Relaxed crystal structures

Al5As3Se3 (Pmm2), relaxed in HSE06:
{"group": "Pmm2", "cell": {"a": 3.957, "b": 11.86, "c": 5.67}, "sites": [["Al", "1a", 0, 0, 0], ["Al", "2g", 0, 0.3413, 0.0112], ["Al", "2h", 0.5, 0.1688, 0.504], ["As", "1c", 0.5, 0, 0.2549], ["As", "2g", 0, 0.1721, 0.7574], ["Se", "1b", 0, 0.5, 0.7716], ["Se", "2h", 0.5, 0.3394, 0.2704]]}

Al5As3Se3 (Cm), relaxed in HSE06:
{"group": "Cm", "cell": {"a": 17.363, "b": 3.957, "c": 7.919, "beta": 103.29}, "sites": [["Al", "2a", 0, 0, 0.5], ["Al", "2a", 0.1669, 0.5, 0.8463], ["Al", "2a", 0.1639, 0.5, 0.3143], ["Al", "2a", 0.3348, 0, 0.171], ["Al", "2a", 0.335, 0, 0.6617], ["As", "2a", 0.0844, 0.5, 0.5411], ["As", "2a", 0.2545, 0, 0.8754], ["As", "2a", 0.25, 0, 0.374], ["Se", "2a", 0.082, 0.5, 0.036], ["Se", "2a", 0.4215, 0.5, 0.2028], ["Se", "2a", 0.4213, 0.5, 0.7176]]}

Al5As3Se2S (Pmm2), relaxed in HSE06:
{"group": "Pmm2", "cell": {"a": 3.951, "b": 11.721, "c": 5.657}, "sites": [["Al", "1a", 0, 0, 0], ["Al", "2g", 0, 0.3461, 0.0114], ["Al", "2h", 0.5, 0.1708, 0.5041], ["As", "1c", 0.5, 0, 0.2554], ["As", "2g", 0, 0.1746, 0.7581], ["S", "1b", 0, 0.5, 0.7917], ["Se", "2h", 0.5, 0.3433, 0.2712]]}
